Relaxed structures: Fm-3m CaF2(111) on P41212 TeO2(110)

4 cells of CaF2(111) on 1 of TeO2(110), with [1-21] along [1-10]; the film is strained by +1.6% and −1.0% in the plane and −0.2% along its normal. The learned potential PET-MAD placed the film on the substrate, for up to three pairs of terminations. DFT then relaxed up to 6 Å on each side of the interface, with the rest of the substrate held and the rest of the film rigid, and the same atoms of each slab alone.

The interface (24 Ca, 48 F, 48 O and 24 Te atoms), relaxed in r2SCAN+rVV10:
144
Lattice="6.7541 0 0 0 7.6001 0 0 0 53.76" pbc="T T F"
O 4.801 0.999 6.833
Te 0.072 0.448 7.296
Te 3.284 1.982 7.301
O 2.216 0.449 7.565
O 0.128 1.951 8.409
O 6.411 6.646 8.434
O 3.731 2.397 9.112
O 2.911 5.323 9.174
O 5.436 4.394 9.919
O 1.33 3.455 10.261
Te 3.364 4.003 10.338
Te 6.614 5.776 10.43
Te 0.114 2.041 10.536
Te 3.362 7.571 10.626
O 1.271 0.549 10.704
O 5.359 7.1 10.987
O 2.868 6.176 11.835
O 3.705 1.386 11.851
O 6.356 5.154 12.47
O 0.426 2.323 12.61
O 4.713 3.311 13.476
O 2.041 4.289 13.476
Te 0 3.8 13.729
Te 3.531 1.9 13.883
Te 3.223 5.7 13.883
Te 0 0 14.038
O 4.713 0.489 14.291
O 2.041 7.111 14.291
O 0.407 1.411 15.219
O 6.347 6.189 15.219
O 3.784 2.389 15.925
O 2.97 5.211 15.925
O 1.336 3.311 16.853
O 5.418 4.289 16.853
Te 3.377 3.8 17.106
Te 0.154 1.9 17.261
Te 6.6 5.7 17.261
Te 3.377 0 17.415
O 1.336 0.489 17.668
O 5.418 7.111 17.668
O 3.784 1.411 18.596
O 2.97 6.189 18.596
O 0.407 2.389 19.302
O 6.347 5.211 19.302
O 4.713 3.311 20.23
O 2.041 4.289 20.23
Te 0 3.8 20.483
Te 3.531 1.9 20.638
Te 3.223 5.7 20.638
Te 0 0 20.792
O 4.713 0.489 21.045
O 2.041 7.111 21.045
O 6.314 6.123 21.89
O 0.388 1.345 22.066
O 3.876 2.379 22.691
O 3.045 5.175 22.673
O 1.391 3.292 23.578
O 5.492 4.345 23.804
Te 3.398 3.77 23.889
Te 6.646 5.833 23.949
Te 0.145 1.955 24.087
Te 3.391 0.171 24.241
O 5.422 7.226 24.264
O 1.309 0.581 24.611
O 3.841 1.465 25.415
O 3.027 6.177 25.46
O 0.324 2.819 26.127
O 6.735 5.744 26.055
O 4.588 4.253 26.854
Te 6.638 4.266 27.171
Te 3.581 5.813 27.256
O 2.075 4.917 27.859
F 4.3 5.003 29.618
F 4.174 1.124 29.741
F 0.734 2.968 29.727
F 0.742 6.888 29.722
Ca 1.875 4.934 30.365
Ca 1.917 1.135 30.474
Ca 5.274 3.017 30.514
Ca 5.322 6.883 30.55
F 3.044 3.089 31.217
F 3.042 6.796 31.232
F 6.417 1.154 31.323
F 6.42 4.931 31.263
F 1.91 1.144 32.789
F 5.249 3.045 32.82
F 1.877 4.937 32.798
F 5.261 6.838 32.835
Ca 6.391 1.145 33.614
Ca 3.008 3.053 33.579
Ca 6.403 4.937 33.589
Ca 3.006 6.828 33.579
F 4.139 1.141 34.368
F 0.768 3.035 34.369
F 4.142 4.94 34.37
F 0.771 6.846 34.367
F 6.364 1.139 35.931
F 2.987 3.039 35.931
F 6.364 4.939 35.931
F 2.987 6.839 35.931
Ca 4.121 1.139 36.711
Ca 0.744 3.039 36.711
Ca 4.121 4.939 36.711
Ca 0.744 6.839 36.711
F 1.878 1.137 37.49
F 5.255 3.037 37.49
F 1.878 4.937 37.49
F 5.255 6.837 37.49
F 4.113 1.139 39.057
F 0.736 3.039 39.057
F 4.113 4.939 39.057
F 0.736 6.839 39.057
Ca 1.869 1.139 39.837
Ca 5.246 3.039 39.837
Ca 1.869 4.939 39.837
Ca 5.246 6.839 39.837
F 6.38 1.137 40.617
F 3.003 3.037 40.617
F 6.38 4.937 40.617
F 3.003 6.837 40.617
F 1.852 1.136 42.188
F 5.229 3.036 42.188
F 1.852 4.936 42.188
F 5.229 6.836 42.188
Ca 6.363 1.137 42.972
Ca 2.986 3.037 42.972
Ca 6.363 4.937 42.972
Ca 2.986 6.837 42.972
F 4.113 1.135 43.751
F 0.736 3.035 43.751
F 4.113 4.935 43.751
F 0.736 6.835 43.751
F 6.327 1.136 45.295
F 2.95 3.036 45.295
F 6.327 4.936 45.295
F 2.95 6.836 45.295
Ca 4.084 1.134 46.08
Ca 0.707 3.034 46.08
Ca 4.084 4.934 46.08
Ca 0.707 6.835 46.08
F 1.826 1.135 46.886
F 5.203 3.035 46.886
F 1.826 4.935 46.886
F 5.203 6.835 46.886

The strained slab of Fm-3m CaF2(111) alone (24 Ca and 48 F atoms), relaxed in r2SCAN+rVV10:
72
Lattice="6.7541 0 0 0 7.6001 0 0 0 30.24" pbc="T T F"
F 4.135 1.132 6.534
F 0.758 3.032 6.535
F 4.136 4.933 6.535
F 0.758 6.833 6.534
Ca 1.878 1.133 7.325
Ca 5.254 3.032 7.324
Ca 1.877 4.933 7.324
Ca 5.255 6.833 7.324
F 6.388 1.133 8.108
F 3.01 3.034 8.108
F 6.388 4.932 8.109
F 3.01 6.831 8.108
F 1.855 1.133 9.651
F 5.232 3.033 9.651
F 1.855 4.933 9.651
F 5.232 6.833 9.651
Ca 6.361 1.133 10.434
Ca 2.984 3.034 10.434
Ca 6.362 4.933 10.435
Ca 2.984 6.833 10.434
F 4.114 1.133 11.213
F 0.737 3.033 11.213
F 4.115 4.934 11.213
F 0.737 6.834 11.213
F 6.338 1.134 12.777
F 2.961 3.034 12.777
F 6.338 4.934 12.777
F 2.961 6.834 12.777
Ca 4.094 1.134 13.557
Ca 0.717 3.034 13.557
Ca 4.094 4.934 13.557
Ca 0.717 6.834 13.557
F 1.851 1.132 14.337
F 5.228 3.032 14.337
F 1.851 4.932 14.337
F 5.228 6.832 14.337
F 4.086 1.134 15.904
F 0.709 3.034 15.904
F 4.086 4.934 15.904
F 0.709 6.834 15.904
Ca 1.843 1.134 16.684
Ca 5.22 3.034 16.684
Ca 1.843 4.934 16.684
Ca 5.22 6.834 16.684
F 6.354 1.132 17.464
F 2.977 3.032 17.464
F 6.354 4.932 17.464
F 2.977 6.832 17.464
F 1.826 1.131 19.034
F 5.203 3.031 19.034
F 1.826 4.931 19.034
F 5.203 6.831 19.034
Ca 6.337 1.132 19.818
Ca 2.96 3.032 19.818
Ca 6.337 4.932 19.818
Ca 2.96 6.832 19.818
F 4.087 1.13 20.598
F 0.709 3.03 20.598
F 4.087 4.93 20.598
F 0.709 6.83 20.598
F 6.301 1.131 22.142
F 2.924 3.031 22.142
F 6.301 4.931 22.142
F 2.924 6.831 22.142
Ca 4.058 1.129 22.927
Ca 0.681 3.029 22.927
Ca 4.058 4.929 22.927
Ca 0.681 6.83 22.927
F 1.799 1.13 23.733
F 5.176 3.03 23.733
F 1.799 4.93 23.733
F 5.176 6.83 23.733
